Relaxed structures from a DFT study of these cases:
- an O vacancy with added H near the interface of amorphous HfO2 on amorphous InGa3Zn2O8
- an O vacancy near the interface of amorphous HfO2 on amorphous InGa3Zn2O8

They can include metastable forms and reference structures, such as a clean host or a free molecule. Learned potentials proposed many of the starting structures, and made any amorphous part.

A periodic cell (Ga30HHf40In10O159Zn20, charge +3), relaxed in r2SCAN:
260
Lattice="11 0 0 0 11 0 0 0 25.96" pbc="T T T"
Ga 0.843 4.854 0.238
O 0.628 1.341 0.364
Ga 1.819 9.365 0.544
O 4.313 0.024 0.648
O 4.417 5.835 0.594
O 0.603 8 0.768
O 3.48 8.499 0.867
Zn 4.811 1.924 1.041
O 10.256 5.836 0.963
In 9.736 2.433 1.105
O 7.674 9.98 1.324
O 1.834 5.489 1.704
Zn 7.277 0.842 1.76
O 7.127 5.802 1.782
Zn 7.056 7.951 1.798
In 9.763 9.839 1.848
O 1.008 10.355 1.924
Ga 1.408 1.287 2.127
Ga 4.501 9.772 2.079
O 3.164 2.024 2.174
O 6.307 2.517 2.209
Ga 0.537 6.777 2.283
O 9.021 7.791 2.282
O 0.592 3.025 2.38
In 3.506 6.745 2.401
O 9.326 0.877 2.51
Ga 8.908 5.611 2.519
O 8.925 3.724 2.569
Zn 5.975 4.408 2.648
Zn 2.632 3.824 2.716
O 5.227 8.062 2.847
O 5.755 0.007 3.011
O 1.754 7.86 3.124
O 4.237 4.896 3.368
O 3.33 10.169 3.446
O 10.602 5.811 3.564
Zn 4.068 0.994 3.693
Ga 1.52 9.648 3.723
Zn 7.805 2.695 3.757
Ga 0.153 4.066 3.882
O 10.304 9.622 3.981
O 1.186 0.745 4.063
O 8.193 6.058 4.274
In 10.118 0.752 4.544
In 9.068 7.94 4.484
Ga 6.737 10.621 4.489
O 1.89 4.245 4.576
Ga 5.437 7.864 4.708
O 7.106 8.86 4.678
O 6.533 3.665 4.848
O 3.477 6.888 4.874
O 8.026 0.968 4.957
O 10.188 2.96 5.016
Ga 3.45 5.045 5.17
O 3.726 1.961 5.252
Ga 7.229 5.198 5.53
O 1.625 9.306 5.588
O 5.906 6.43 5.718
O 5.901 0.191 6.022
In 1.952 1.226 6.006
Zn 5.117 2.912 6.106
Ga 2.763 8.011 6.123
O 4.58 8.668 6.355
O 9.736 7.877 6.457
O 10.835 0.3 6.567
Zn 0.022 9.286 6.682
Ga 7.467 1.045 6.814
Ga 10.457 3.364 6.794
O 4.111 4.509 6.829
Ga 4.754 10.34 7.149
O 7.939 5.146 7.244
O 1.087 2.645 7.277
O 10.528 5.111 7.299
O 3.051 0.002 7.402
Zn 5.663 7.205 7.42
O 6.342 2.337 7.521
O 9.116 2.271 7.579
Ga 9.128 6.578 7.609
O 2.042 7.412 7.71
O 8.336 10.703 7.81
Ga 9.953 0.585 8.228
Zn 0.943 5.854 8.241
O 7.412 7.592 8.264
In 7.726 3.574 8.659
O 0.386 9.805 8.666
O 5.793 10.373 8.661
Ga 4.235 4.632 8.761
O 4.569 6.608 8.9
Ga 7.471 9.368 8.886
Ga 2.2 10.303 8.888
Zn 1.786 2.606 8.99
O 3.788 2.841 9.148
Zn 5.455 1.547 9.168
O 10.204 6.872 9.208
Ga 2.866 7.361 9.441
O 6.047 4.568 9.629
O 2.378 5.436 9.575
O 3.477 9.147 9.551
O 1.953 0.739 9.967
O 7.192 1.995 10.046
Ga 10.728 8.648 10.002
O 9.911 0.988 10.062
In 6.347 6.605 10.202
O 8.966 9.286 10.162
O 8.873 4.138 10.451
O 6.451 8.792 10.523
O 1.35 7.821 10.605
Ga 4.892 9.879 10.632
O 1.132 3.095 10.731
Ga 9.572 5.855 10.678
O 4.86 0.705 10.806
Ga 8.298 0.889 11.016
Zn 0.495 0.398 11.137
In 3.299 1.961 11.209
O 8.165 6.816 11.249
Ga 1.848 4.761 11.335
Zn 7.158 3.445 11.483
O 3.526 3.991 11.699
O 0.02 5.299 11.655
Ga 7.982 8.746 11.727
In 10.24 3.116 11.942
O 5.096 6.633 11.889
O 0.098 9.587 11.899
O 7.758 10.625 12.246
O 4.511 9.346 12.35
O 8.257 2.079 12.508
Ga 4.7 5.028 12.549
Ga 1.131 8.024 12.49
O 10.881 1.258 12.79
O 2.146 6.309 12.843
O 2.715 0.904 12.914
O 6.211 4.066 12.978
Zn 5.681 8.043 13.151
O 1.279 3.667 13.32
O 10.582 7.351 13.37
O 7.588 8.221 13.454
Zn 3.395 10.189 13.538
Zn 10.306 10.394 13.461
O 9.712 4.193 13.748
Hf 0.295 5.484 13.817
Hf 7.39 0.79 14.057
Hf 1.43 1.875 14.075
O 2.075 8.598 14.084
O 4.335 5.188 14.438
Zn 8.88 7.247 14.477
O 5.648 2.01 14.736
Hf 3.172 6.882 14.701
O 8.894 10.661 14.773
Hf 5.839 3.997 14.998
O 4.924 7.89 14.952
O 0.524 10.899 15.105
O 6.082 10.592 15.243
O 8.357 2.111 15.357
O 7.47 5.057 15.385
O 1.687 5.611 15.369
O 2.875 2.279 15.523
O 3.334 10.467 15.469
O 10.12 5.917 15.586
O 0.106 2.366 15.651
Hf 9.312 3.954 15.745
Hf 9.863 0.845 16.134
Hf 4.548 0.911 16.058
Hf 1.583 9.491 16.12
O 7.853 7.606 16.23
Hf 6.129 8.835 16.349
O 2.677 7.651 16.62
O 10.971 8.142 16.671
Hf 0.706 6.245 17.04
Hf 1.759 3.027 17.112
O 10.993 4.163 17.108
O 5.658 4.164 17.162
Hf 7.135 5.893 17.314
O 5.937 1.175 17.585
O 8.497 4.384 17.602
O 5.483 7.165 17.552
O 10.104 10.431 17.555
Hf 9.186 8.521 17.738
O 7.495 9.678 17.766
O 2.156 10.217 17.832
O 3.49 1.964 17.884
O 4.936 9.663 17.891
O 9.385 1.873 17.956
O 2.208 4.835 18.03
O 0.99 1.789 18.465
Hf 3.696 8.009 18.452
Hf 5.203 2.8 18.642
O 8.261 6.9 18.677
H 7.768 2.277 18.88
Hf 10.05 3.707 18.909
O 10.754 5.848 18.882
O 1.68 7.566 19
Hf 6.31 10.746 19.13
Hf 10.052 0.44 19.315
Hf 2.661 0.536 19.309
O 10.128 8.541 19.521
O 7.088 2.423 19.575
O 3.854 6.419 19.747
O 4.701 0.997 19.936
Hf 1.729 5.661 19.9
O 3.248 9.475 20.057
O 8.257 10.862 20.059
O 8.767 4.593 20.158
O 0.824 10.88 20.209
O 0.663 3.957 20.286
O 4.695 3.649 20.388
Hf 9.44 6.539 20.436
O 9.863 2.124 20.502
Hf 0.969 8.829 20.528
O 6.099 9.714 20.894
O 2.446 1.861 21.01
O 0.365 6.867 21.252
O 8.084 7.745 21.324
Hf 7.649 3.402 21.405
Hf 4.56 5.444 21.466
Hf 0.58 2.359 21.558
O 6.594 5.039 21.83
O 2.504 5.531 21.766
Hf 8.106 9.689 21.813
Hf 4.322 9.115 21.886
O 10.258 9.585 21.888
Hf 4.258 2.064 22
O 5.255 7.268 22.094
O 2.262 8.459 22.136
O 6.279 2.197 22.431
O 9.079 5.653 22.411
O 4.218 0.051 22.485
O 4.204 3.988 22.94
O 8.687 2.89 23.015
Hf 7.261 6.726 22.971
O 0.446 3.53 23.135
Hf 1.551 6.789 23.105
O 0.468 0.965 23.189
O 7.257 8.733 23.496
O 8.678 10.807 23.49
Hf 10.661 10.201 23.747
O 0.227 8.222 23.924
O 3.154 1.76 23.988
Hf 9.607 4.474 23.987
O 4.267 9.018 23.995
O 3.132 6.408 24.268
Hf 7.11 2.204 24.446
O 5.828 5.965 24.422
O 6.067 0.338 24.637
O 0.298 5.828 24.551
Hf 3.907 10.931 24.578
Hf 1.256 2.221 24.666
O 8.511 6.459 24.716
Hf 4.125 4.516 24.896
O 1.904 10.309 24.936
O 8.01 3.914 25.164
Hf 7.496 10.006 25.178
Hf 4.645 7.503 25.3
O 5.412 3.01 25.408
Hf 10.158 7.401 25.443
O 10.664 3.506 25.538
O 2.309 3.853 25.488
O 9.603 9.448 25.528
O 8.212 1.248 25.868
Zn 7.101 5.448 25.883
O 6.327 8.375 25.938

A periodic cell (Ga30HHf40In10O159Zn20, charge +3), relaxed in r2SCAN:
260
Lattice="11 0 0 0 11 0 0 0 25.96" pbc="T T T"
Ga 0.828 4.849 0.234
O 0.617 1.324 0.357
O 4.392 5.829 0.575
Ga 1.808 9.338 0.554
O 4.314 0.019 0.673
O 0.622 7.949 0.746
O 3.482 8.491 0.864
O 10.238 5.816 0.961
Zn 4.803 1.932 1.054
In 9.719 2.42 1.11
O 7.647 9.956 1.34
O 1.822 5.469 1.705
Zn 7.26 0.826 1.768
O 7.114 5.794 1.789
Zn 7.048 7.936 1.804
In 9.743 9.836 1.856
O 0.991 10.335 1.922
Ga 1.395 1.271 2.123
Ga 4.498 9.755 2.093
O 3.15 2.013 2.174
O 6.298 2.503 2.223
Ga 0.529 6.762 2.284
O 9.028 7.779 2.272
O 0.576 3.005 2.38
In 3.497 6.731 2.395
O 9.313 0.866 2.521
Ga 8.898 5.596 2.519
O 8.914 3.711 2.575
Zn 2.622 3.811 2.717
Zn 5.979 4.392 2.679
O 5.218 8.048 2.85
O 5.745 10.994 3.025
O 1.746 7.849 3.118
O 4.227 4.889 3.365
O 3.318 10.159 3.447
O 10.594 5.797 3.563
Zn 4.06 0.983 3.694
Ga 1.509 9.636 3.725
Zn 7.804 2.676 3.767
Ga 0.145 4.051 3.881
O 10.299 9.611 3.985
O 1.181 0.732 4.059
O 8.185 6.053 4.27
In 9.068 7.929 4.483
Ga 6.735 10.609 4.498
In 10.116 0.743 4.551
O 1.883 4.237 4.573
Ga 5.432 7.849 4.71
O 7.104 8.846 4.675
O 6.526 3.665 4.839
O 3.473 6.88 4.873
O 8.024 0.958 4.963
O 10.182 2.951 5.02
Ga 3.442 5.037 5.17
O 3.722 1.954 5.25
Ga 7.23 5.192 5.532
O 1.623 9.294 5.587
O 5.904 6.419 5.723
O 5.902 0.184 6.028
In 1.952 1.209 6.005
Zn 5.113 2.905 6.108
Ga 2.765 8.005 6.125
O 4.582 8.659 6.355
O 9.74 7.868 6.453
O 10.839 0.291 6.567
Zn 0.024 9.276 6.688
Ga 7.47 1.035 6.82
Ga 10.463 3.357 6.796
O 4.107 4.501 6.827
O 7.949 5.14 7.24
Ga 4.758 10.329 7.154
O 1.093 2.634 7.272
O 10.537 5.104 7.301
Zn 5.672 7.202 7.423
O 3.054 10.988 7.399
O 6.349 2.335 7.516
O 9.124 2.264 7.581
Ga 9.136 6.572 7.609
O 2.048 7.41 7.713
O 8.346 10.696 7.811
Ga 9.962 0.581 8.232
Zn 0.95 5.85 8.245
O 7.422 7.587 8.264
In 7.736 3.57 8.656
O 0.394 9.803 8.667
O 5.804 10.369 8.658
Ga 4.241 4.628 8.762
O 4.578 6.603 8.901
Ga 7.482 9.363 8.889
Ga 2.209 10.294 8.891
Zn 1.8 2.597 8.983
O 3.8 2.833 9.141
Zn 5.469 1.538 9.164
O 10.216 6.873 9.204
Ga 2.876 7.356 9.443
O 3.492 9.142 9.549
O 6.057 4.565 9.622
O 2.388 5.431 9.571
O 1.972 0.735 9.965
O 7.205 1.99 10.04
Ga 10.741 8.649 10.007
O 9.923 0.985 10.064
In 6.359 6.6 10.204
O 8.978 9.284 10.164
O 8.885 4.139 10.445
O 6.463 8.791 10.522
O 1.364 7.823 10.604
Ga 4.903 9.873 10.637
O 1.136 3.088 10.718
Ga 9.586 5.856 10.675
O 4.879 0.7 10.804
Ga 8.309 0.887 11.018
Zn 0.513 0.41 11.138
In 3.321 1.959 11.201
O 8.178 6.815 11.246
Ga 1.857 4.744 11.33
Zn 7.169 3.441 11.476
O 0.039 5.305 11.645
O 3.545 3.994 11.677
Ga 7.994 8.746 11.728
In 10.248 3.117 11.935
O 5.11 6.639 11.889
O 0.12 9.596 11.897
O 7.769 10.626 12.25
O 4.52 9.342 12.354
O 8.274 2.083 12.503
Ga 4.705 5.034 12.544
Ga 1.154 8.035 12.492
O 10.908 1.271 12.793
O 2.17 6.327 12.847
O 2.742 0.913 12.912
O 6.217 4.066 12.961
Zn 5.694 8.043 13.159
O 1.317 3.688 13.291
O 10.6 7.359 13.36
O 7.602 8.218 13.45
Zn 3.425 10.204 13.549
Zn 10.33 10.404 13.459
O 9.741 4.202 13.737
Hf 0.32 5.495 13.806
Hf 7.413 0.788 14.069
Hf 1.463 1.903 14.067
O 2.092 8.61 14.094
O 4.357 5.2 14.432
Zn 8.889 7.241 14.471
Hf 3.191 6.89 14.705
O 5.681 2.024 14.759
O 8.921 10.662 14.771
Hf 5.871 4.014 14.983
O 4.938 7.905 14.961
O 0.56 10.914 15.098
O 8.398 2.119 15.344
O 6.105 10.603 15.252
O 7.5 5.082 15.356
O 1.711 5.606 15.366
O 2.912 2.307 15.51
O 3.356 10.494 15.475
O 0.151 2.393 15.634
O 10.146 5.927 15.572
Hf 9.345 3.96 15.735
Hf 4.556 0.941 16.079
Hf 9.912 0.859 16.118
Hf 1.599 9.496 16.113
O 7.859 7.629 16.222
Hf 6.136 8.857 16.367
O 2.679 7.655 16.623
O 10.984 8.156 16.655
Hf 0.717 6.257 17.023
Hf 1.82 3.063 17.112
O 0.025 4.174 17.113
O 5.713 4.194 17.141
Hf 7.141 5.912 17.295
O 10.12 10.439 17.545
O 6.016 1.173 17.59
O 8.52 4.415 17.57
O 5.482 7.192 17.566
Hf 9.197 8.541 17.722
O 7.504 9.682 17.791
O 2.206 10.182 17.84
O 9.494 1.885 17.907
O 3.573 1.967 17.867
O 4.942 9.7 17.907
O 2.228 4.885 18.049
O 1.094 1.801 18.443
Hf 3.677 8.07 18.458
Hf 5.422 2.781 18.624
O 8.259 6.922 18.666
Hf 10.016 3.702 18.881
O 10.755 5.887 18.864
O 1.663 7.624 19.019
Hf 6.323 10.755 19.167
Hf 10.015 0.469 19.301
Hf 2.689 0.562 19.277
O 10.104 8.573 19.524
O 6.964 2.628 19.787
O 3.835 6.515 19.808
Hf 1.681 5.714 19.893
O 4.73 1.011 19.959
H 3.377 3.451 20.139
O 8.79 4.635 20.127
O 3.246 9.52 20.082
O 8.244 10.886 20.092
O 0.807 10.922 20.187
O 4.31 3.7 20.266
O 0.678 3.959 20.251
Hf 9.418 6.556 20.403
O 9.87 2.147 20.491
Hf 0.936 8.878 20.539
O 6.097 9.707 20.925
O 2.472 1.896 21.003
O 0.311 6.888 21.268
Hf 7.681 3.485 21.42
O 8.09 7.738 21.351
Hf 0.582 2.367 21.538
Hf 4.483 5.561 21.529
O 6.473 5.071 21.694
O 2.428 5.529 21.765
Hf 8.109 9.687 21.834
Hf 4.293 9.141 21.892
O 10.261 9.601 21.901
Hf 4.266 2.023 22.083
O 2.235 8.47 22.14
O 5.222 7.312 22.168
O 8.94 5.526 22.397
O 4.212 0.048 22.526
O 6.241 2.276 22.504
O 4.165 3.998 22.92
Hf 7.233 6.711 22.967
O 8.678 2.833 23.078
O 0.423 3.517 23.128
Hf 1.51 6.799 23.108
O 0.485 0.954 23.177
O 7.269 8.711 23.512
O 8.676 10.791 23.515
Hf 10.661 10.206 23.768
O 0.192 8.221 23.933
O 3.159 1.754 24.01
Hf 9.574 4.437 24.009
O 4.24 9.023 24.014
O 3.132 6.404 24.224
O 5.819 5.93 24.406
Hf 7.11 2.195 24.462
O 0.27 5.82 24.544
O 6.06 0.321 24.648
Hf 3.894 10.915 24.627
Hf 1.238 2.218 24.661
O 8.5 6.439 24.699
Hf 4.109 4.496 24.886
O 1.889 10.296 24.951
O 8.002 3.894 25.22
Hf 7.487 9.991 25.193
Hf 4.634 7.49 25.29
O 5.391 3.007 25.419
O 10.659 3.489 25.545
O 2.29 3.851 25.477
Hf 10.131 7.39 25.456
O 9.599 9.441 25.559
O 8.205 1.217 25.893
Zn 7.078 5.439 25.89
O 6.322 8.343 25.933

A periodic cell (Ga30HHf40In10O159Zn20, charge +3), relaxed in r2SCAN:
260
Lattice="11 0 0 0 11 0 0 0 25.96" pbc="T T T"
Ga 0.83 4.84 0.243
O 0.621 1.329 0.356
Ga 1.816 9.348 0.544
O 4.427 5.837 0.608
O 4.297 0.018 0.657
O 0.585 7.997 0.789
O 3.479 8.491 0.867
O 10.255 5.822 0.97
Zn 4.81 1.914 1.051
In 9.725 2.425 1.095
O 7.683 9.966 1.325
Zn 7.281 0.828 1.749
O 1.833 5.484 1.704
O 7.127 5.79 1.781
Zn 7.058 7.945 1.796
In 9.772 9.825 1.839
O 1.019 10.352 1.922
Ga 1.406 1.281 2.117
Ga 4.496 9.762 2.079
O 3.161 2.018 2.178
O 6.314 2.507 2.213
Ga 0.54 6.771 2.291
O 9.019 7.777 2.284
O 0.593 3.021 2.363
In 3.505 6.739 2.403
O 9.334 0.867 2.504
Ga 8.907 5.607 2.517
O 8.937 3.719 2.574
Zn 5.97 4.402 2.636
Zn 2.628 3.818 2.712
O 5.227 8.055 2.847
O 5.754 -0.001 3
O 1.759 7.855 3.131
O 4.234 4.886 3.369
O 3.336 10.155 3.458
O 10.603 5.807 3.57
Zn 4.063 0.982 3.692
Zn 7.8 2.689 3.744
Ga 1.521 9.645 3.721
Ga 0.144 4.056 3.867
O 10.312 9.613 3.975
O 1.188 0.74 4.058
O 8.194 6.055 4.273
In 10.119 0.745 4.533
In 9.071 7.936 4.479
Ga 6.739 10.614 4.475
O 1.882 4.232 4.572
Ga 5.44 7.86 4.704
O 7.108 8.854 4.678
O 6.533 3.659 4.844
O 8.026 0.96 4.946
O 3.47 6.877 4.876
O 10.193 2.949 5.008
Ga 3.439 5.036 5.166
O 3.721 1.95 5.251
Ga 7.224 5.196 5.52
O 1.628 9.309 5.589
O 5.9 6.425 5.714
O 5.898 0.187 6.006
In 1.948 1.215 6.003
Zn 5.113 2.91 6.087
Ga 2.761 8.007 6.117
O 4.579 8.662 6.35
O 9.735 7.881 6.454
O 10.833 0.296 6.562
Zn 0.025 9.286 6.681
Ga 7.464 1.04 6.796
Ga 10.466 3.361 6.78
O 4.106 4.501 6.826
Ga 4.752 10.338 7.132
O 7.931 5.156 7.237
O 1.09 2.639 7.274
O 10.524 5.109 7.287
O 3.053 0 7.407
Zn 5.657 7.202 7.413
O 6.34 2.337 7.499
O 9.119 2.27 7.561
Ga 9.127 6.58 7.598
O 2.045 7.415 7.71
O 8.334 10.703 7.801
Ga 9.948 0.59 8.217
Zn 0.94 5.858 8.222
O 7.402 7.594 8.263
In 7.732 3.573 8.624
O 5.788 10.376 8.645
O 0.398 9.807 8.665
Ga 4.228 4.625 8.753
O 4.565 6.595 8.897
Ga 7.469 9.374 8.877
Ga 2.21 10.302 8.897
Zn 1.775 2.599 8.992
Zn 5.455 1.524 9.134
O 3.784 2.836 9.149
O 10.205 6.875 9.194
Ga 2.862 7.356 9.442
O 6.053 4.561 9.639
O 2.361 5.432 9.566
O 3.48 9.142 9.573
O 1.966 0.742 9.977
O 7.197 1.982 9.995
Ga 10.736 8.652 9.996
O 9.906 0.984 10.051
In 6.346 6.615 10.192
O 8.972 9.28 10.152
O 8.87 4.144 10.424
O 6.455 8.808 10.518
O 1.347 7.815 10.604
Ga 4.894 9.882 10.648
O 1.071 3.095 10.711
Ga 9.565 5.86 10.656
O 4.883 0.711 10.797
Ga 8.291 0.902 11.001
Zn 0.487 0.428 11.133
In 3.321 1.959 11.197
O 8.159 6.816 11.239
Ga 1.796 4.742 11.312
Zn 7.11 3.456 11.385
O 3.489 4.002 11.674
O -0.001 5.327 11.666
Ga 7.989 8.75 11.715
O 5.075 6.703 11.87
O 0.12 9.602 11.891
In 10.195 3.133 11.953
O 7.777 10.635 12.235
O 4.539 9.396 12.384
O 8.208 2.117 12.477
Ga 4.592 5.119 12.501
Ga 1.149 8.04 12.491
O 10.876 1.284 12.794
O 2.74 0.939 12.923
O 6.159 4.144 12.859
O 2.159 6.337 12.851
Zn 5.694 8.079 13.18
O 1.282 3.703 13.295
O 10.606 7.383 13.401
O 7.605 8.227 13.441
Zn 10.333 10.398 13.453
Zn 3.413 10.225 13.576
O 9.709 4.203 13.768
Hf 0.292 5.502 13.83
Hf 7.403 0.771 14.048
Hf 1.44 1.917 14.062
O 2.09 8.633 14.092
O 4.331 5.221 14.417
Zn 8.916 7.315 14.495
O 5.664 2.051 14.715
Hf 3.173 6.931 14.715
Hf 5.877 4.029 14.799
O 8.909 10.642 14.753
O 4.934 7.923 14.976
O 0.558 10.918 15.088
O 6.086 10.62 15.229
O 8.384 2.101 15.316
O 7.446 5.027 15.401
O 1.684 5.643 15.371
O 2.876 2.332 15.524
O 3.336 10.509 15.509
O 0.128 2.392 15.634
O 10.108 5.91 15.607
Hf 9.323 3.936 15.77
Hf 9.896 0.847 16.098
Hf 4.542 0.975 16.067
Hf 1.58 9.498 16.138
O 7.87 7.658 16.232
Hf 6.118 8.913 16.4
O 2.688 7.669 16.626
O 10.978 8.133 16.668
Hf 1.764 3.013 17.138
O 10.992 4.157 17.14
Hf 0.705 6.238 17.058
O 5.472 4.313 17.272
Hf 7.181 5.991 17.303
H 4.675 4.864 17.399
O 5.948 1.187 17.549
O 5.489 7.159 17.549
O 10.172 10.428 17.517
O 8.438 4.383 17.598
Hf 9.219 8.557 17.758
O 7.532 9.735 17.776
O 3.51 1.943 17.883
O 9.487 1.892 17.869
O 4.97 9.68 17.93
O 2.189 10.132 17.874
O 2.249 4.836 18.006
O 1.031 1.713 18.458
Hf 3.69 8.055 18.475
O 8.284 6.924 18.674
Hf 5.26 2.667 18.816
Hf 9.967 3.705 18.916
O 10.741 5.836 18.892
O 1.682 7.547 19.008
Hf 6.465 10.884 19.189
Hf 2.665 0.514 19.312
Hf 10.116 0.49 19.255
O 10.154 8.518 19.528
O 3.868 6.421 19.742
O 6.966 2.163 19.757
O 4.657 0.97 19.942
Hf 1.738 5.646 19.907
O 3.26 9.46 20.087
O 8.389 10.805 20.064
O 0.662 3.932 20.243
O 8.708 4.589 20.184
O 0.822 10.866 20.219
O 4.599 3.652 20.428
O 9.852 2.133 20.474
Hf 9.451 6.526 20.457
Hf 0.974 8.818 20.554
O 6.157 9.797 20.918
O 2.427 1.842 21.026
O 0.381 6.846 21.259
O 8.07 7.73 21.301
Hf 7.582 3.286 21.351
Hf 0.563 2.356 21.548
Hf 4.566 5.452 21.484
O 6.588 5.003 21.818
O 2.506 5.524 21.767
Hf 8.154 9.666 21.821
Hf 4.357 9.134 21.886
O 10.305 9.522 21.925
Hf 4.204 2.085 22.067
O 5.277 7.283 22.084
O 2.283 8.446 22.153
O 9.115 5.696 22.423
O 4.204 0.056 22.503
O 6.211 2.201 22.519
O 8.659 2.874 22.989
O 4.179 4.008 22.975
Hf 7.269 6.703 22.956
O 0.435 3.528 23.122
Hf 1.558 6.781 23.116
O 0.468 0.961 23.188
O 7.29 8.709 23.5
O 8.708 10.787 23.494
Hf 10.694 10.183 23.77
O 3.149 1.759 24.005
Hf 9.596 4.451 23.959
O 0.259 8.206 23.96
O 4.284 9.015 23.997
O 3.134 6.404 24.284
O 5.827 5.961 24.42
Hf 7.094 2.207 24.458
O 0.296 5.809 24.555
Hf 3.909 10.918 24.588
O 6.068 0.319 24.659
Hf 1.24 2.22 24.663
O 8.506 6.442 24.721
Hf 4.117 4.517 24.926
O 1.898 10.293 24.934
O 8.012 3.903 25.164
Hf 7.511 9.995 25.173
Hf 4.656 7.498 25.299
O 5.402 3.009 25.433
Hf 10.156 7.375 25.445
O 10.653 3.495 25.526
O 2.3 3.842 25.5
O 9.615 9.432 25.535
O 8.214 1.235 25.872
Zn 7.107 5.445 25.878
O 6.333 8.37 25.94
